Relaxed crystal structures

Sc4HfN5 (I4/m), relaxed in r2SCAN:
{"group": "I4/m", "cell": {"a": 7.114, "c": 4.494}, "sites": [["Hf", "2a", 0, 0, 0], ["Sc", "8h", 0.1984, 0.4007, 0], ["N", "2b", 0, 0, 0.5], ["N", "8h", 0.2962, 0.0982, 0]]}

BaSc2Hf2N5 (R-3m), relaxed in r2SCAN:
{"group": "R-3m", "cell": {"a": 3.25, "c": 42.722}, "sites": [["Ba", "3a", 0, 0, 0], ["Hf", "6c", 0, 0, 0.4077], ["Sc", "6c", 0, 0, 0.1964], ["N", "6c", 0, 0, 0.2838], ["N", "6c", 0, 0, 0.1059], ["N", "3b", 0, 0, 0.5]]}

Y2Sc2HfN5 (R-3m), relaxed in r2SCAN:
{"group": "R-3m", "cell": {"a": 3.285, "c": 40.518}, "sites": [["Hf", "3a", 0, 0, 0], ["Y", "6c", 0, 0, 0.4022], ["Sc", "6c", 0, 0, 0.198], ["N", "6c", 0, 0, 0.303], ["N", "6c", 0, 0, 0.1031], ["N", "3b", 0, 0, 0.5]]}

Y2Sc2HfN5 (R-3m), relaxed in PBEsol:
{"group": "R-3m", "cell": {"a": 3.262, "c": 40.225}, "sites": [["Hf", "3a", 0, 0, 0], ["Y", "6c", 0, 0, 0.4022], ["Sc", "6c", 0, 0, 0.1979], ["N", "6c", 0, 0, 0.3028], ["N", "6c", 0, 0, 0.1032], ["N", "3b", 0, 0, 0.5]]}

SrSc2Hf2N5 (C2/m), relaxed in r2SCAN:
{"group": "C2/m", "cell": {"a": 11.034, "b": 3.248, "c": 8.102, "beta": 119.97}, "sites": [["Sr", "2a", 0, 0, 0], ["Hf", "4i", 0.1929, 0, 0.7873], ["Sc", "4i", 0.3968, 0, 0.5972], ["N", "4i", 0.2146, 0, 0.3174], ["N", "4i", 0.3835, 0, 0.1156], ["N", "2c", 0, 0, 0.5]]}

CaSc2Hf2N5 (C2/m), relaxed in r2SCAN:
{"group": "C2/m", "cell": {"a": 10.811, "b": 3.221, "c": 7.923, "beta": 119.9}, "sites": [["Ca", "2a", 0, 0, 0], ["Hf", "4i", 0.1978, 0, 0.7944], ["Sc", "4i", 0.3992, 0, 0.6009], ["N", "4i", 0.2097, 0, 0.3091], ["N", "4i", 0.3878, 0, 0.1067], ["N", "2c", 0, 0, 0.5]]}

NaSc2HfTaN5 (Cm), relaxed in r2SCAN:
{"group": "Cm", "cell": {"a": 10.707, "b": 3.161, "c": 7.773, "beta": 120.52}, "sites": [["Na", "2a", 0, 0, 0], ["Hf", "2a", 0.2041, 0, 0.7983], ["Ta", "2a", 0.7968, 0, 0.1995], ["Sc", "2a", 0.4039, 0, 0.6076], ["Sc", "2a", 0.5989, 0, 0.3884], ["N", "2a", 0.2117, 0, 0.303], ["N", "2a", 0.7918, 0, 0.689], ["N", "2a", 0.3843, 0, 0.1119], ["N", "2a", 0.6197, 0, 0.9023], ["N", "2a", 0.9973, 0, 0.4952]]}

CaSc2ThHfN5 (Cm), relaxed in r2SCAN:
{"group": "Cm", "cell": {"a": 11.193, "b": 3.32, "c": 8.233, "beta": 119.68}, "sites": [["Ca", "2a", 0, 0, 0], ["Hf", "2a", 0.205, 0, 0.8213], ["Sc", "2a", 0.4071, 0, 0.6148], ["Th", "2a", 0.5986, 0, 0.4043], ["Sc", "2a", 0.7949, 0, 0.1999], ["N", "2a", 0.2159, 0, 0.3138], ["N", "2a", 0.7944, 0, 0.711], ["N", "2a", 0.3809, 0, 0.0993], ["N", "2a", 0.6127, 0, 0.8985], ["N", "2a", 0.9977, 0, 0.5265]]}
